Relaxed point defects in GaInTeO6 (P321)

Each is one defect in a periodic cell, named by the atoms that it adds and removes. Nearby atoms may have rearranged, and its site needn't be the most stable one. Unless it was free, the lattice is the bulk crystal's, which may come from another functional.

Ga in place of one O atom (Ga10In9O53Te9, charge +2, atomic moments summing to 0.9 μB), loosely relaxed in r2SCAN:
81
Lattice="8.6927 0 -4.6289 -4.3463 7.5281 -4.6289 4.3463 7.5281 4.6289" pbc="T T T"
Te 5.745 9.778 -7.178
Te 1.696 7.507 -7.002
Te 5.698 5.243 -6.935
O 1.345 9.097 -5.996
O 7.226 9.247 -5.955
O 4.381 4.237 -5.946
O 7.128 4.458 -5.887
O 0.31 6.651 -5.909
O 2.959 6.789 -5.756
O 5.717 6.791 -5.776
O 4.322 9.354 -5.539
Ga 4.955 11.199 -5.037
In 7.114 2.72 -4.681
In -1.131 7.503 -4.68
In 7.471 7.584 -4.662
In 2.777 4.855 -4.636
Ga 4.343 7.557 -4.574
In 2.434 10.068 -4.584
In 7.284 12.398 -4.569
O -2.885 8.279 -3.64
O 7.361 0.838 -3.48
O 8.779 3.445 -3.487
O 4.36 5.906 -3.481
O 5.745 8.344 -3.451
O 8.737 13.507 -3.499
O 2.796 3.123 -3.412
O 5.669 3.555 -3.368
O 7.132 5.848 -3.386
O 2.931 8.308 -3.448
O 0.294 8.415 -3.366
O 8.953 8.386 -3.369
O 7.1 10.607 -3.368
O -1.478 5.838 -3.327
O 1.426 5.917 -3.331
O 4.346 10.842 -3.316
O 1.238 11.105 -3.334
O 5.812 13.399 -3.334
Ga 8.627 5.116 -2.551
Te 1.359 2.332 -2.352
Ga 4.327 2.486 -2.437
Ga -0.001 5.012 -2.291
Te 5.682 5.182 -2.314
Te 1.648 7.506 -2.274
Te 10.358 7.531 -2.326
Ga 0.019 10.032 -2.279
Ga 8.712 10.05 -2.34
Te 1.354 12.752 -2.319
Te 5.727 9.808 -2.226
Ga 4.337 12.558 -2.216
O 2.874 1.698 -1.35
O 1.327 3.972 -1.303
O 4.467 4.139 -1.279
O 7.291 4.331 -1.259
O 8.948 6.612 -1.327
O 1.451 9.142 -1.271
O 10.131 9.145 -1.308
O 7.253 9.224 -1.269
O 5.633 11.482 -1.261
O 0.062 11.741 -1.29
O 2.782 11.938 -1.26
O 0.025 1.641 -1.155
O 0.262 6.649 -1.233
O 1.42 14.245 -1.158
O 2.96 6.723 -1.122
O 5.768 6.657 -1.114
O 11.625 6.745 -1.126
O 4.357 9.133 -1.117
In 2.819 4.814 -0.065
Ga 4.357 7.518 0.025
In 7.502 7.481 -0.009
In 2.762 10.245 0.035
O 4.366 5.91 1.133
O 2.945 8.321 1.134
O 5.761 8.347 1.101
O 2.868 3.13 1.214
O 8.998 8.36 1.188
O 7.234 5.784 1.291
O 1.502 5.873 1.305
O 4.393 10.86 1.287
O 1.267 11.122 1.258
Ga 4.359 7.547 4.534

Ga in place of one O atom (Ga10In9O53Te9, charge +4, atomic moments summing to 0.8 μB), loosely relaxed in r2SCAN:
81
Lattice="8.6927 0 -4.6289 -4.3463 7.5281 -4.6289 4.3463 7.5281 4.6289" pbc="T T T"
Te 5.632 9.836 -6.975
Te 5.632 5.186 -6.875
Te 1.628 7.514 -6.939
O 1.437 9.184 -5.961
O 7.149 9.273 -5.955
O 0.194 6.702 -5.921
O 5.624 11.439 -5.865
O 4.461 4.123 -5.771
O 7.216 4.369 -5.758
O 2.899 6.72 -5.763
O 4.303 9.149 -5.798
O 5.734 6.675 -5.703
In 7.075 2.493 -4.718
In 2.736 4.783 -4.651
Ga 4.281 7.531 -4.651
Ga 8.687 5.036 -4.584
In -1.267 7.488 -4.599
In 7.391 7.733 -4.602
In 2.731 10.212 -4.558
In 7.121 12.294 -4.588
Ga 8.666 14.969 -4.623
O 7.27 0.763 -3.507
O 4.261 5.913 -3.515
O -3.016 8.318 -3.488
O 2.889 8.308 -3.483
O 5.661 8.335 -3.48
O 8.604 3.412 -3.383
O 1.405 5.919 -3.368
O 7.4 5.869 -3.372
O 8.943 8.375 -3.359
O 1.204 11.078 -3.385
O 8.659 13.39 -3.434
O 2.74 3.113 -3.273
O -1.57 5.77 -3.313
O 0.197 8.323 -3.306
O 7.117 10.594 -3.337
O 4.372 10.853 -3.33
O 5.739 13.446 -3.346
Ga -0.026 4.999 -2.586
Te 1.273 2.289 -2.304
Te 5.664 5.279 -2.331
Te 1.641 7.503 -2.295
Te 10.32 7.485 -2.336
Te 5.634 9.849 -2.285
Ga -0.042 10.022 -2.339
Ga 8.643 10.009 -2.301
Ga 4.31 12.55 -2.298
Te 1.318 12.71 -2.301
Ga 4.196 2.382 -2.168
Ga 8.657 5.014 -1.914
O 4.421 4.105 -1.397
O 1.355 9.092 -1.266
O 10.055 9.083 -1.292
O 7.15 9.227 -1.268
O 5.595 11.502 -1.253
O 0.023 11.705 -1.286
O 2.762 11.927 -1.268
O 2.738 1.696 -1.208
O 1.21 4.062 -1.196
O 7.063 4.373 -1.236
O 0.148 6.547 -1.208
O 8.94 6.694 -1.201
O 11.59 6.678 -1.161
O -0.013 1.571 -1.124
O 2.89 6.683 -1.107
O 5.719 6.711 -1.145
O 4.297 9.136 -1.112
O 1.361 14.206 -1.105
In 2.968 4.748 0.009
Ga 4.303 7.546 0.009
In 2.685 10.219 -0.023
In 7.451 7.573 0.064
O 4.354 5.921 1.121
O 2.896 8.303 1.141
O 2.725 3.076 1.238
O 5.7 8.333 1.154
O 8.964 8.503 1.246
O 1.374 5.774 1.276
O 7.164 5.81 1.289
O 4.353 10.806 1.288
O 1.307 11.061 1.379

Ga in place of one Te atom (Ga10In9O54Te8, charge -3), loosely relaxed in r2SCAN:
81
Lattice="8.6927 0 -4.6289 -4.3463 7.5281 -4.6289 4.3463 7.5281 4.6289" pbc="T T T"
Te 1.662 7.526 -6.964
Te 5.719 9.885 -6.951
Te 5.684 5.201 -6.922
O 1.436 9.153 -5.99
O 4.36 4.22 -5.91
O 7.131 4.412 -5.9
O 0.254 6.674 -5.938
O 7.199 9.265 -5.924
O 5.641 11.519 -5.874
O 2.952 6.74 -5.814
O 4.391 9.165 -5.795
O 5.715 6.711 -5.75
In 7.544 7.497 -4.694
In 7.151 2.726 -4.635
In 2.714 4.88 -4.576
Ga -4.316 7.527 -4.626
In -1.139 7.557 -4.567
Ga 4.33 7.563 -4.592
In 2.743 10.147 -4.57
In 7.149 12.337 -4.637
O 7.287 0.797 -3.524
O 4.401 5.891 -3.506
O -2.946 8.381 -3.513
O 3.011 8.355 -3.544
O 5.808 8.35 -3.515
O 8.705 13.443 -3.498
O 2.775 3.08 -3.4
O 5.642 3.538 -3.381
O 1.39 5.875 -3.382
O 0.268 8.455 -3.429
O 7.148 10.644 -3.364
O 4.422 10.875 -3.35
O 1.306 11.125 -3.369
O 5.792 13.43 -3.352
O 8.752 3.354 -3.333
O -1.534 5.816 -3.335
O 7.208 5.803 -3.303
O 8.928 8.385 -3.312
Ga 4.324 2.492 -2.366
Te 1.311 2.322 -2.344
Ga 0.046 5.098 -2.309
Te 5.69 5.175 -2.307
Ga 1.693 7.524 -2.314
Te 10.34 7.532 -2.295
Te 5.691 9.849 -2.329
Ga 0.073 9.964 -2.346
Ga 8.684 10.048 -2.321
Ga 4.356 12.542 -2.287
Te 1.35 12.732 -2.302
Ga 8.677 5.019 -2.249
O 2.833 1.679 -1.346
O 1.276 3.926 -1.274
O 4.4 4.156 -1.307
O 1.412 9.181 -1.261
O 7.203 9.242 -1.292
O 10.123 9.158 -1.273
O 5.656 11.496 -1.284
O 0.062 11.739 -1.287
O 2.81 11.963 -1.258
O 7.128 4.363 -1.247
O 0.245 6.612 -1.226
O 8.943 6.666 -1.223
O 0.006 1.602 -1.127
O 2.982 6.668 -1.083
O 5.766 6.676 -1.12
O 11.628 6.74 -1.108
O 4.396 9.149 -1.129
O 1.426 14.242 -1.109
In 2.739 4.874 -0.047
Ga 4.285 7.488 -0.047
In 7.445 7.534 0.008
In 2.708 10.194 -0.046
O 5.698 8.331 1.111
O 4.375 5.917 1.168
O 2.932 8.321 1.18
O 8.952 8.385 1.226
O 2.798 3.173 1.274
O 7.215 5.829 1.304
O 4.337 10.824 1.295
O 1.272 11.089 1.287
O 1.427 5.904 1.358

Ga in place of one Te atom (Ga10In9O54Te8, charge -2, atomic moments summing to 0.8 μB), loosely relaxed in r2SCAN:
81
Lattice="8.6927 0 -4.6289 -4.3463 7.5281 -4.6289 4.3463 7.5281 4.6289" pbc="T T T"
Te 1.66 7.528 -6.955
Te 5.72 9.878 -6.957
Te 5.688 5.203 -6.923
O 4.373 4.22 -5.905
O 7.153 4.432 -5.902
O 0.254 6.669 -5.922
O 1.41 9.142 -5.943
O 7.199 9.255 -5.918
O 5.654 11.519 -5.893
O 2.952 6.737 -5.811
O 4.39 9.168 -5.799
O 5.721 6.716 -5.749
In 7.151 2.732 -4.644
In 2.725 4.87 -4.579
Ga -4.334 7.527 -4.625
In -1.192 7.526 -4.619
In 7.497 7.529 -4.645
Ga 4.322 7.564 -4.612
In 2.776 10.195 -4.599
In 7.143 12.337 -4.627
O 2.976 8.372 -3.582
O 7.281 0.806 -3.514
O 4.391 5.908 -3.499
O -2.946 8.37 -3.515
O 5.774 8.356 -3.507
O 8.708 13.443 -3.497
O 2.779 3.08 -3.39
O 5.65 3.543 -3.377
O 1.424 5.876 -3.356
O 7.146 10.64 -3.36
O 1.297 11.096 -3.37
O 8.763 3.353 -3.342
O -1.522 5.819 -3.337
O 7.209 5.812 -3.316
O 0.213 8.353 -3.335
O 8.934 8.395 -3.329
O 4.425 10.879 -3.347
O 5.787 13.435 -3.345
Ga 4.33 2.498 -2.364
Te 1.317 2.323 -2.338
Ga 8.686 5.02 -2.264
Ga 0.054 5.077 -2.345
Te 5.689 5.187 -2.314
Ga 1.777 7.52 -2.319
Te 10.34 7.533 -2.304
Te 5.689 9.854 -2.317
Ga 0.076 9.973 -2.3
Ga 8.688 10.052 -2.319
Ga 4.354 12.543 -2.284
Te 1.347 12.718 -2.305
O 2.837 1.691 -1.328
O 1.276 3.944 -1.269
O 4.41 4.162 -1.308
O 7.136 4.386 -1.26
O 0.203 6.702 -1.307
O 1.442 9.168 -1.283
O 7.205 9.237 -1.294
O 10.124 9.156 -1.279
O 5.652 11.496 -1.273
O 0.061 11.732 -1.281
O 2.806 11.963 -1.257
O 8.944 6.667 -1.24
O 0.009 1.606 -1.126
O 2.962 6.66 -1.053
O 5.756 6.682 -1.121
O 11.621 6.733 -1.116
O 4.384 9.138 -1.137
O 1.403 14.236 -1.122
In 2.773 4.834 -0.026
Ga 4.294 7.492 -0.027
In 7.451 7.529 0.007
In 2.715 10.196 -0.043
O 5.707 8.332 1.117
O 4.373 5.905 1.165
O 2.936 8.323 1.177
O 8.949 8.385 1.241
O 2.824 3.135 1.275
O 7.209 5.817 1.3
O 1.406 5.917 1.31
O 4.348 10.824 1.291
O 1.283 11.091 1.29

Te in place of one O atom (Ga9In9O53Te10, charge +2), loosely relaxed in r2SCAN:
81
Lattice="8.6927 0 -4.6289 -4.3463 7.5281 -4.6289 4.3463 7.5281 4.6289" pbc="T T T"
Te 5.643 5.25 -6.988
Te 1.657 7.488 -6.966
Te 5.707 9.779 -7.046
O 1.464 9.127 -5.973
O 4.389 4.237 -5.926
O 0.261 6.629 -5.917
O 5.788 11.374 -5.856
O 7.159 4.507 -5.793
O 2.936 6.701 -5.804
O 5.733 6.635 -5.72
O 4.477 9.1 -5.741
In -1.206 7.499 -4.694
In 2.804 10.222 -4.676
In 2.791 4.795 -4.616
Ga 4.292 7.481 -4.642
In 7.186 12.286 -4.585
In 7.126 2.606 -4.527
Te 7.827 5.886 -4.376
In 7.387 8.507 -4.319
O 7.328 0.734 -3.483
O 4.191 5.937 -3.493
O -2.941 8.261 -3.546
O 2.931 8.351 -3.521
O 8.683 13.421 -3.542
O 2.774 3.08 -3.376
O 5.604 3.513 -3.438
O -1.508 5.785 -3.36
O 1.424 5.931 -3.427
O 0.28 8.34 -3.424
O 7.161 10.494 -3.375
O 1.314 11.08 -3.427
O 5.774 13.392 -3.371
O 8.754 3.306 -3.281
O 5.578 8.337 -3.338
O 9.158 8.58 -3.321
O 4.4 10.847 -3.309
Ga 0.051 4.956 -2.531
Ga 0.037 10.034 -2.501
Ga 4.365 2.495 -2.376
Te 5.67 5.257 -2.371
Te 1.682 7.517 -2.367
Te 1.349 2.307 -2.305
Te 10.404 7.533 -2.283
Ga 4.318 12.54 -2.306
Te 1.334 12.691 -2.321
Te 5.599 9.866 -2.188
Ga 8.745 10.065 -2.126
Ga 8.843 4.891 -1.994
O -1.424 9.179 -1.541
O 0.235 6.507 -1.358
O 8.844 6.701 -1.393
O 2.875 1.709 -1.302
O 1.275 3.982 -1.311
O 4.443 4.207 -1.349
O 7.209 4.411 -1.26
O 1.365 9.092 -1.314
O 7.18 9.225 -1.268
O 5.649 11.522 -1.253
O 0.067 11.647 -1.309
O 2.775 11.908 -1.264
O 10.154 9.1 -1.183
O 0.011 1.626 -1.101
O 2.887 6.739 -1.113
O 11.6 6.677 -1.101
O 1.38 14.197 -1.143
O 5.707 6.714 -1.027
O 4.292 9.15 -1.045
In 2.82 4.79 -0.069
In 7.439 7.503 0.048
In 2.681 10.197 -0.002
Ga 4.34 7.501 0.054
O 2.777 3.083 1.164
O 4.314 5.868 1.167
O 2.984 8.318 1.184
O 5.729 8.325 1.174
O 8.956 8.349 1.246
O 7.189 5.789 1.303
O 1.45 5.916 1.308
O 4.357 10.791 1.279
O 1.335 11.082 1.376
Ga 4.347 7.504 4.574

Te in place of one O atom (Ga9In9O53Te10, charge +4), loosely relaxed in r2SCAN:
81
Lattice="8.6927 0 -4.6289 -4.3463 7.5281 -4.6289 4.3463 7.5281 4.6289" pbc="T T T"
Ga 4.368 7.536 -9.01
Te 5.722 5.165 -6.983
Te 1.675 7.543 -6.955
Te 5.723 9.865 -6.937
O 4.401 4.189 -6.002
O 0.245 6.692 -5.953
O 7.172 4.408 -5.945
O 2.945 6.699 -5.858
O 1.481 9.137 -5.916
O 7.215 9.216 -5.905
O 5.643 11.518 -5.917
O 5.771 6.705 -5.831
O 4.458 9.133 -5.691
In 7.52 7.434 -4.751
Ga 4.32 7.457 -4.762
In 7.151 2.687 -4.714
In 2.774 4.793 -4.699
In -1.22 7.526 -4.682
In 2.824 10.255 -4.707
In 7.139 12.382 -4.71
O 4.321 5.842 -3.721
O 2.97 8.308 -3.569
O 7.292 0.838 -3.502
O 5.633 3.455 -3.461
O 7.259 5.749 -3.479
O -2.895 8.353 -3.494
O 7.164 10.62 -3.483
O 8.721 13.391 -3.54
O 2.861 3.134 -3.381
O -1.486 5.829 -3.384
O 1.44 5.921 -3.408
O 0.222 8.412 -3.42
O 8.842 8.403 -3.409
O 4.43 10.932 -3.431
O 1.326 11.013 -3.406
O 5.793 13.499 -3.421
O 4.669 0.938 -3.348
O 8.747 3.263 -3.342
O 5.616 8.189 -3.157
Te 5.687 5.074 -2.535
Te 1.625 7.566 -2.466
Ga 0.006 5.053 -2.353
Te 5.734 10.025 -2.413
Ga 8.69 10.066 -2.383
Ga 4.367 12.624 -2.379
Te 1.455 2.496 -2.284
Ga 4.384 2.504 -2.261
Ga 8.666 4.969 -2.332
Te 10.149 7.535 -2.324
Ga -0.002 10.006 -2.33
Te 1.436 12.571 -2.333
O 2.886 1.755 -1.258
O 4.383 4.187 -1.331
O 7.109 4.442 -1.321
O 0.394 6.65 -1.296
O 8.82 6.661 -1.262
O 3.082 6.772 -1.253
O 1.487 9.118 -1.349
O 10.035 9.137 -1.292
O 4.33 9.241 -1.272
O 7.141 9.293 -1.303
O 5.633 11.571 -1.329
O 0.082 11.694 -1.32
O 2.871 11.923 -1.278
O 1.291 14.222 -1.255
O 0.074 1.543 -1.214
O 1.306 4.06 -1.222
O 11.656 6.823 -1.242
Te 4.902 7.342 -1.178
In 2.798 10.186 0.033
In 2.829 4.816 0.056
In 7.563 7.673 0.142
O 4.487 5.907 1.097
O 7.192 5.833 1.238
O 2.847 8.27 1.184
O 5.743 8.464 1.216
O 1.316 11.06 1.217
O 2.816 3.111 1.283
O 1.41 5.909 1.298
O 4.448 10.88 1.286
Ga 4.33 7.54 2.093

Te in place of one O atom (Ga9In9O53Te10, charge +6), loosely relaxed in r2SCAN:
81
Lattice="8.6927 0 -4.6289 -4.3463 7.5281 -4.6289 4.3463 7.5281 4.6289" pbc="T T T"
Ga 4.381 7.486 -9.057
Te 5.717 5.141 -6.97
Te 1.675 7.523 -6.964
Te 5.721 9.889 -6.992
O 4.394 4.222 -5.918
O 7.146 4.391 -5.892
O 0.269 6.683 -5.922
O 1.519 9.131 -5.904
O 7.188 9.23 -5.943
O 5.666 11.505 -5.916
O 2.919 6.712 -5.751
O 5.798 6.668 -5.785
O 4.393 9.188 -5.767
Ga 4.379 7.521 -4.961
In 7.234 2.607 -4.775
In -1.239 7.489 -4.688
In 7.474 7.542 -4.678
In 2.85 10.246 -4.651
In 7.165 12.378 -4.713
In 2.758 4.832 -4.641
O 7.315 0.791 -3.496
O 5.662 3.331 -3.524
O 4.457 5.938 -3.453
O -2.911 8.35 -3.504
O 0.255 8.413 -3.463
O 8.715 13.386 -3.496
O 2.901 3.154 -3.372
O 8.733 3.317 -3.355
O -1.503 5.796 -3.373
O 1.396 5.892 -3.352
O 5.622 8.326 -3.389
O 8.847 8.413 -3.369
O 7.208 10.656 -3.444
O 4.444 10.927 -3.4
O 1.343 10.977 -3.406
O 5.829 13.455 -3.373
O 7.205 5.836 -3.334
O 3.139 8.084 -3.272
Te 5.828 4.852 -2.535
Te 5.782 10.078 -2.38
Ga 4.372 2.421 -2.264
Te 1.47 2.472 -2.312
Ga -0.042 4.976 -2.322
Ga 8.749 5.001 -2.292
Te 1.454 7.496 -2.347
Te 10.165 7.546 -2.298
Ga -0.014 10.02 -2.344
Ga 8.706 10.065 -2.313
Te 1.438 12.557 -2.333
Ga 4.357 12.627 -2.345
Te 4.499 7.391 -1.88
O 4.483 4.227 -1.363
O 0.11 1.509 -1.251
O 2.894 1.75 -1.257
O 7.16 4.442 -1.272
O 0.197 6.608 -1.264
O 11.68 6.812 -1.255
O 1.423 9.095 -1.321
O 7.14 9.235 -1.332
O 5.633 11.582 -1.273
O 0.097 11.671 -1.312
O 2.867 11.895 -1.268
O 1.303 14.211 -1.261
O 1.329 4.034 -1.233
O 8.851 6.65 -1.224
O 10.04 9.125 -1.248
O 4.401 9.217 -1.236
O 2.841 6.743 -1.148
In 2.778 10.17 0.04
In 2.822 4.85 0.074
In 7.5 7.628 0.117
O 4.501 5.86 1.097
O 2.825 3.117 1.242
O 7.202 5.803 1.24
O 2.835 8.283 1.193
O 5.767 8.447 1.161
O 1.395 5.934 1.296
O 8.989 8.404 1.288
O 4.444 10.847 1.285
O 1.31 11.037 1.268
Ga 4.349 7.517 1.998

Te in place of one O atom (Ga9In9O53Te10, charge -2), loosely relaxed in r2SCAN:
81
Lattice="8.6927 0 -4.6289 -4.3463 7.5281 -4.6289 4.3463 7.5281 4.6289" pbc="T T T"
Te 5.691 5.162 -6.994
Te 5.712 9.817 -6.97
Te 1.73 7.522 -6.894
O 7.133 4.349 -5.972
O 7.261 9.216 -6.029
O 4.435 4.224 -5.946
O 0.273 6.703 -5.882
O 5.782 6.671 -5.904
O 1.499 9.123 -5.853
O 4.292 9.118 -5.907
O 5.662 11.454 -5.924
O 2.966 6.679 -5.753
In 7.174 2.676 -4.679
Ga 4.4 7.462 -4.738
In 7.501 7.483 -4.682
In 2.773 4.678 -4.645
In -1.211 7.478 -4.6
In 2.857 10.223 -4.6
In 7.105 12.324 -4.64
Ga 8.692 15.021 -4.616
O 5.805 8.38 -3.994
O 4.36 5.736 -3.687
O 7.299 5.551 -3.563
O 7.298 0.769 -3.505
O 5.581 3.312 -3.466
O -2.931 8.31 -3.524
O 3.025 8.294 -3.463
O 8.708 13.405 -3.54
O 8.799 3.278 -3.393
O -1.474 5.727 -3.408
O 0.308 8.385 -3.426
O 7.179 10.698 -3.352
O 1.311 11.109 -3.393
O 4.38 11.056 -3.421
O 1.473 5.893 -3.322
O 5.791 13.494 -3.336
O 4.679 0.891 -3.242
O 2.799 3.127 -3.204
O 8.835 8.32 -3.234
Te 5.726 4.923 -2.541
Ga 0.015 10.043 -2.398
Ga 8.711 4.947 -2.336
Ga 0.016 5.022 -2.293
Te 1.675 7.532 -2.325
Te 5.644 9.964 -2.304
Ga 8.656 10.026 -2.263
Ga 4.308 12.639 -2.319
Te 1.33 12.748 -2.32
Te 1.334 2.367 -2.22
Ga 4.313 2.418 -2.171
Te 10.272 7.479 -2.222
Te 5.751 7.241 -1.546
O 7.167 4.27 -1.374
O 4.435 4.103 -1.299
O 0.227 6.665 -1.32
O 1.37 9.138 -1.302
O 5.57 11.64 -1.263
O 0.054 11.721 -1.316
O 2.768 12.007 -1.279
O 2.833 1.681 -1.194
O 1.271 3.995 -1.173
O 8.964 6.544 -1.19
O 10.077 9.087 -1.198
O 0.002 1.598 -1.085
O 11.633 6.697 -1.111
O 2.859 6.756 -1.052
O 1.378 14.239 -1.12
O 7.35 9.579 -0.99
O 4.12 9.294 -0.846
In 2.822 4.834 -0.01
In 2.682 10.349 0.03
In 7.648 7.705 0.146
Ga 4.168 7.712 0.282
O 4.336 5.931 1.145
O 2.807 3.113 1.22
O 1.44 5.9 1.311
O 7.164 5.893 1.303
O 2.786 8.395 1.294
O 5.716 8.395 1.285
O 1.223 11.039 1.254
O 4.421 10.882 1.362

Te in place of one O atom (Ga9In9O53Te10, charge +3, atomic moments summing to 0.8 μB), loosely relaxed in r2SCAN:
81
Lattice="8.6927 0 -4.6289 -4.3463 7.5281 -4.6289 4.3463 7.5281 4.6289" pbc="T T T"
Te 5.68 9.807 -7.087
Te 5.673 5.183 -7.026
Te 1.678 7.491 -6.946
O 1.483 9.132 -5.962
O 4.438 4.24 -5.897
O 0.288 6.624 -5.893
O 5.784 11.365 -5.859
O 7.199 4.456 -5.826
O 2.988 6.709 -5.785
O 4.488 9.093 -5.762
O 5.861 6.559 -5.638
In -1.211 7.493 -4.705
In 2.819 10.226 -4.671
In 2.808 4.802 -4.607
Ga 4.313 7.512 -4.603
In 7.176 12.324 -4.592
In 7.128 2.605 -4.529
Te 7.616 6.072 -4.531
In 7.439 8.77 -4.352
O -2.961 8.272 -3.562
O 7.336 0.729 -3.486
O 4.23 5.946 -3.488
O 0.293 8.338 -3.452
O 2.952 8.368 -3.494
O 8.704 13.427 -3.509
O 2.78 3.07 -3.381
O 5.609 3.513 -3.42
O -1.497 5.77 -3.368
O 1.444 5.933 -3.413
O 5.648 8.363 -3.362
O 1.32 11.074 -3.431
O 8.728 3.375 -3.306
O 9.119 8.562 -3.274
O 7.178 10.586 -3.315
O 4.413 10.847 -3.297
O 5.792 13.392 -3.341
Ga 0.076 4.927 -2.548
Ga 0.018 10.038 -2.55
Ga 4.359 2.482 -2.363
Te 1.678 7.53 -2.373
Te 1.348 2.293 -2.315
Te 5.671 5.223 -2.339
Te 10.381 7.511 -2.28
Ga 4.321 12.543 -2.285
Te 1.327 12.679 -2.319
Te 5.595 9.869 -2.158
Ga 8.754 10.049 -2.058
Ga 8.851 4.918 -1.996
O -1.446 9.126 -1.638
O 0.2 6.486 -1.368
O 2.87 1.693 -1.309
O 1.274 3.967 -1.33
O 4.428 4.196 -1.332
O 7.215 4.418 -1.268
O 8.862 6.695 -1.334
O 1.319 9.084 -1.304
O 0.048 11.63 -1.314
O 2.768 11.897 -1.259
O 10.162 9.078 -1.168
O 7.176 9.231 -1.244
O 5.64 11.52 -1.219
O 0.004 1.619 -1.117
O 2.867 6.738 -1.114
O 11.604 6.66 -1.121
O 4.285 9.118 -1.052
O 1.372 14.181 -1.136
O 5.716 6.701 -1.04
In 2.773 4.809 -0.078
In 2.687 10.173 -0.018
Ga 4.338 7.476 0.059
In 7.444 7.501 0.074
O 2.754 3.1 1.134
O 4.302 5.852 1.162
O 2.951 8.282 1.172
O 5.722 8.306 1.169
O 7.189 5.782 1.316
O 1.326 5.9 1.284
O 8.968 8.344 1.267
O 4.36 10.768 1.256
O 1.328 11.03 1.366
Ga 4.344 7.508 4.56

Te in place of one O atom (Ga9In9O53Te10, charge +5, atomic moments summing to 0.9 μB), loosely relaxed in r2SCAN:
81
Lattice="8.6927 0 -4.6289 -4.3463 7.5281 -4.6289 4.3463 7.5281 4.6289" pbc="T T T"
Ga 4.367 7.507 -9.066
Te 5.713 5.136 -6.987
Te 1.664 7.539 -6.969
Te 5.736 9.851 -6.973
O 4.399 4.218 -5.928
O 7.143 4.359 -5.942
O 0.248 6.695 -5.946
O 1.514 9.121 -5.891
O 7.198 9.192 -5.924
O 5.703 11.484 -5.925
O 2.905 6.71 -5.783
O 5.806 6.655 -5.81
O 4.409 9.147 -5.755
Ga 4.376 7.468 -4.955
In 7.188 2.655 -4.713
In -1.245 7.493 -4.695
In 7.162 12.379 -4.702
In 2.785 4.848 -4.616
In 7.467 7.486 -4.638
In 2.861 10.193 -4.613
O 7.308 0.811 -3.497
O 4.37 6.043 -3.512
O -2.907 8.324 -3.503
O 0.23 8.426 -3.463
O 8.708 13.395 -3.507
O 2.891 3.156 -3.372
O 8.785 3.273 -3.372
O 5.672 3.437 -3.431
O 7.319 5.716 -3.422
O -1.512 5.781 -3.403
O 1.362 5.91 -3.383
O 5.626 8.347 -3.381
O 8.853 8.408 -3.367
O 7.211 10.657 -3.438
O 4.467 10.944 -3.406
O 1.354 10.971 -3.381
O 5.812 13.482 -3.397
O 3.069 8.163 -3.272
Te 5.884 4.941 -2.371
Te 1.42 7.499 -2.352
Te 5.786 10.089 -2.364
Ga 4.362 12.631 -2.355
Te 1.463 2.469 -2.311
Ga 4.387 2.474 -2.254
Ga -0.048 4.971 -2.349
Ga 8.789 4.965 -2.329
Te 10.169 7.544 -2.294
Ga -0.019 10.022 -2.321
Ga 8.707 10.062 -2.317
Te 1.438 12.561 -2.333
Te 4.451 7.403 -1.914
O 0.093 1.518 -1.25
O 2.889 1.737 -1.275
O 4.447 4.157 -1.277
O 7.285 4.332 -1.251
O 0.164 6.599 -1.284
O 1.392 9.087 -1.299
O 7.145 9.242 -1.319
O 4.376 9.269 -1.255
O 5.661 11.613 -1.278
O 0.096 11.681 -1.306
O 2.872 11.907 -1.271
O 1.299 14.216 -1.267
O 1.318 4.038 -1.245
O 8.848 6.644 -1.237
O 2.79 6.734 -1.17
O 11.682 6.817 -1.246
O 10.046 9.133 -1.249
In 2.776 10.17 0.033
In 2.841 4.816 0.06
In 7.511 7.64 0.123
O 4.501 5.861 1.104
O 7.199 5.811 1.233
O 2.835 8.286 1.193
O 5.761 8.448 1.153
O 1.292 11.036 1.24
O 2.831 3.089 1.252
O 1.446 5.928 1.303
O 8.996 8.448 1.28
O 4.448 10.842 1.266
Ga 4.348 7.52 1.995

Te in place of one Ga atom (Ga8In9O54Te10, charge +3), loosely relaxed in r2SCAN:
81
Lattice="8.6927 0 -4.6289 -4.3463 7.5281 -4.6289 4.3463 7.5281 4.6289" pbc="T T T"
Te 5.75 5.192 -6.904
Te 1.62 7.481 -6.904
Te 5.668 9.913 -6.904
O 4.407 4.237 -5.944
O 7.186 4.45 -5.881
O 0.258 6.611 -5.883
O 1.465 9.124 -5.944
O 7.167 9.226 -5.944
O 5.595 11.528 -5.883
O 2.962 6.733 -5.795
O 5.728 6.728 -5.794
O 4.35 9.126 -5.793
In 7.066 2.807 -4.615
In 2.776 4.827 -4.635
In -1.102 7.533 -4.615
Ga 4.346 7.529 -4.597
In 7.471 7.52 -4.635
In 2.79 10.239 -4.635
In 7.074 12.245 -4.616
O -2.97 8.305 -3.551
O 7.332 0.803 -3.55
O 4.358 5.91 -3.5
O 2.938 8.328 -3.501
O 5.742 8.348 -3.501
O 8.677 13.475 -3.549
O 2.835 3.099 -3.397
O 5.622 3.571 -3.355
O 0.28 8.402 -3.354
O 8.937 8.434 -3.395
O 7.136 10.614 -3.356
O 1.264 11.052 -3.396
O 8.732 3.326 -3.338
O -1.486 5.829 -3.339
O 7.193 5.823 -3.332
O 1.444 5.916 -3.334
O 4.4 10.847 -3.332
O 5.791 13.429 -3.34
Te 1.408 2.349 -2.378
Te 10.3 7.573 -2.378
Te 1.331 12.663 -2.379
Ga 4.374 2.509 -2.333
Ga 0.043 5.029 -2.291
Ga 8.663 5.051 -2.292
Te 5.676 5.216 -2.299
Te 1.678 7.532 -2.299
Te 5.684 9.837 -2.299
Ga -0.016 10.014 -2.333
Ga 8.679 10.063 -2.333
Ga 4.334 12.507 -2.293
O 2.863 1.684 -1.311
O 1.296 3.924 -1.264
O 4.395 4.193 -1.288
O 7.133 4.433 -1.258
O 0.272 6.664 -1.257
O 8.994 6.689 -1.263
O 1.433 9.154 -1.289
O 7.211 9.239 -1.288
O 10.149 9.167 -1.311
O 5.635 11.491 -1.259
O 0.028 11.735 -1.311
O 2.751 11.972 -1.265
O -0.012 1.589 -1.094
O 2.944 6.723 -1.116
O 5.746 6.716 -1.115
O 11.67 6.723 -1.095
O 4.351 9.147 -1.115
O 1.383 14.271 -1.094
In 2.777 4.804 -0.008
Ga 4.346 7.529 -0.017
In 7.49 7.533 -0.008
In 2.771 10.25 -0.008
O 4.347 5.924 1.156
O 2.955 8.33 1.155
O 5.735 8.331 1.155
O 2.757 3.075 1.259
O 7.19 5.838 1.318
O 1.46 5.912 1.319
O 8.998 8.38 1.258
O 4.387 10.835 1.321
O 1.284 11.131 1.259
Te 4.347 7.528 4.609
